Relaxed surfaces of AcVO4 (I41/a)

Miller indices refer to the conventional cell with roughly a = 5.4 Å, c = 12.2 Å. A slab's termination, or an adsorbate's site, needn't be the most stable one. Unless it was free, the lattice is the bulk crystal's, which may come from another functional.

A (001) slab (4 Ac, 16 O and 4 V atoms), relaxed in r2SCAN:
24
Lattice="5.2842 0 0 0 5.2842 0 0 0 26.9919" pbc="T T F"
O 1.439 0.594 7.982
O 3.845 2.048 7.982
V 2.642 1.321 8.914
Ac 0 3.963 8.892
O 3.371 0.005 9.817
O 1.914 2.637 9.817
O 0.642 0.006 10.996
O 4.642 2.636 10.996
V 0 1.321 11.912
Ac 2.642 3.963 11.94
O 3.997 0.718 12.862
O 1.288 1.924 12.862
O 3.997 3.361 14.13
O 1.288 4.566 14.13
Ac 2.642 1.321 15.052
V 0 3.963 15.08
O 0.642 2.648 15.996
O 4.642 5.278 15.996
O 3.371 2.647 17.175
O 1.914 5.28 17.175
Ac 0 1.321 18.1
V 2.642 3.963 18.078
O 1.439 3.236 19.01
O 3.845 4.69 19.01

A (112) slab (8 Ac, 32 O and 8 V atoms), relaxed in r2SCAN:
48
Lattice="7.2511 0 0 0 7.473 0 0 0 28.5313" pbc="T T F"
O 6.462 4.198 8.156
O 5.065 6.81 8.34
O 3.784 1.981 8.729
O 2.744 4.668 8.856
V 6.306 5.714 8.892
O 0.4 6.891 8.89
Ac 6.262 1.674 9.125
V 2.851 3.163 9.575
Ac 2.87 7.005 9.585
O 1.307 2.45 9.939
O 5.861 5.326 10.474
O 4.873 0.584 10.95
O 3.532 3.334 11.139
O 1.156 0.233 11.682
O 3.093 5.994 11.963
O 6.303 2.378 12.354
V 5.226 1.025 12.552
Ac 1.564 2.662 12.655
Ac 5.18 4.724 12.694
O 0.57 5.055 12.745
V 1.616 6.436 12.713
O 3.834 1.551 13.397
O 5.879 7.188 13.428
O 3.101 4.137 14.237
O 1.774 7.073 14.295
O 1.041 2.185 15.134
O 6.247 4.022 15.104
V 3.259 4.774 15.819
O 4.305 6.154 15.787
Ac 6.946 6.486 15.837
Ac 3.311 1.075 15.877
V 6.9 2.712 15.979
O 5.823 1.358 16.177
O 1.782 5.215 16.568
O 3.719 3.504 16.85
O 1.343 0.403 17.392
O 0.002 3.152 17.581
O 6.265 5.884 18.058
O 3.568 1.286 18.592
Ac 2.005 4.204 18.946
V 2.024 0.573 18.956
Ac 5.864 2.062 19.406
O 4.475 4.318 19.642
V 5.82 5.495 19.639
O 2.131 6.541 19.675
O 1.091 1.755 19.802
O 7.061 4.399 20.191
O 5.664 7.011 20.376

A (213) slab (10 Ac, 40 O and 10 V atoms), relaxed in r2SCAN with the first 24 atoms held:
60
Lattice="7.2511 0 0 1.9254 11.658 0 0 0 26.0959" pbc="T T F"
V 1.813 8.084 11.252
O 7.033 3.586 11.592
O 2.869 9.367 11.678
O 2.359 6.536 11.752
Ac 5.438 9.88 11.765
O 5.011 1.525 12.005
O 7.566 8.374 12.038
Ac 7.138 0.019 12.278
O 2.966 3.363 12.291
O 2.456 0.532 12.365
O 5.544 6.313 12.451
V 3.513 1.815 12.791
V 7.138 3.611 13.305
O 7.033 10.771 13.644
O 0.944 4.895 13.731
O 0.434 2.063 13.805
Ac 3.513 5.408 13.818
O 5.641 3.902 14.09
O 5.011 8.71 14.058
Ac 7.138 7.204 14.331
O 2.966 10.549 14.344
O 2.456 7.717 14.417
O 3.618 1.841 14.504
V 3.513 9.001 14.844
O 1.458 0.703 7.488
O 7.744 10.181 7.709
O 4.967 0.983 8.475
Ac 2.762 10.121 8.641
O 7.474 3.018 8.7
V 1.352 1.717 8.8
V 6.794 11.008 8.831
O 5.161 10.495 9.189
O 2.755 2.597 9.33
O 1.745 8.016 9.577
Ac 5.251 2.929 9.84
O 6.76 5.848 9.923
O 0.761 0.59 9.987
Ac 1.652 4.721 10.225
O 4.176 5.143 10.177
O 4.904 7.893 10.264
O 7.604 10.742 10.35
V 5.349 6.344 10.712
V 7.228 10.74 15.384
O 4.973 6.342 15.745
O 7.672 9.192 15.832
O 6.475 0.283 15.919
Ac 1.749 0.705 15.871
O 2.639 4.836 16.109
O 5.817 11.236 16.173
Ac 5.4 2.497 16.256
O 3.581 9.069 16.519
O 0.645 2.83 16.766
O 7.416 6.589 16.907
V 2.048 3.71 17.296
V 5.783 6.076 17.265
O 3.178 2.409 17.395
Ac 2.564 6.963 17.455
O 5.684 4.443 17.621
O 4.833 6.904 18.387
O 1.942 4.723 18.608

A (114) slab (10 Ac, 40 O and 10 V atoms), relaxed in r2SCAN:
60
Lattice="7.473 0 0 3.7365 9.7192 0 0 0 29.7167" pbc="T T F"
O 7.846 8.397 8.23
V 6.786 8.387 9.53
Ac 10.116 8.608 9.513
O 5.246 9.331 9.502
O 3.481 2.072 9.574
O 6.457 6.792 9.922
O 6.28 1.323 10.009
O 3.076 6.338 10.385
V 4.835 2.242 10.56
O 5.275 3.85 10.564
Ac 1.259 1.879 10.651
O 7.952 8.953 10.708
O 2.116 4.038 11.77
V 2.603 5.694 11.867
Ac 6.312 5.519 12.037
O 10.745 8.927 11.984
O 4.245 1.804 12.156
O 8.71 6.581 12.394
O 7.183 3.038 12.553
O 5.89 7.989 12.604
O 1.577 0.873 12.897
O 3.906 5.716 13.022
V 4.621 9.009 13.054
Ac 8.303 9.076 13.124
V 6.666 2.701 14.136
Ac 2.928 2.914 14.094
O 6.088 1.097 14.337
O 5.371 3.809 14.438
O 6.908 6.151 14.569
O 4.149 8.528 14.628
O 3.324 0.518 15.089
O 8.038 2.896 15.148
O 2.102 5.238 15.279
O 8.858 7.949 15.38
Ac 4.545 6.133 15.622
V 8.28 6.345 15.581
Ac 10.38 9.69 16.593
V 2.852 0.038 16.663
O 3.567 3.331 16.695
O 5.896 8.174 16.82
O 1.583 1.058 17.113
O 7.763 6.009 17.164
O 6.237 2.466 17.323
O 3.228 7.242 17.56
O 4.201 0.12 17.733
Ac 8.634 3.528 17.679
V 4.87 3.353 17.85
O 5.357 5.009 17.947
O 6.995 0.094 19.008
Ac 6.214 7.168 19.066
O 2.198 5.196 19.153
V 2.638 6.805 19.157
O 4.397 2.709 19.331
O 8.666 7.724 19.707
O 1.016 2.255 19.794
O 3.992 6.974 20.143
Ac 4.83 0.439 20.204
V 0.687 0.66 20.187
O 5.963 9.435 20.215
O 7.1 0.65 21.486
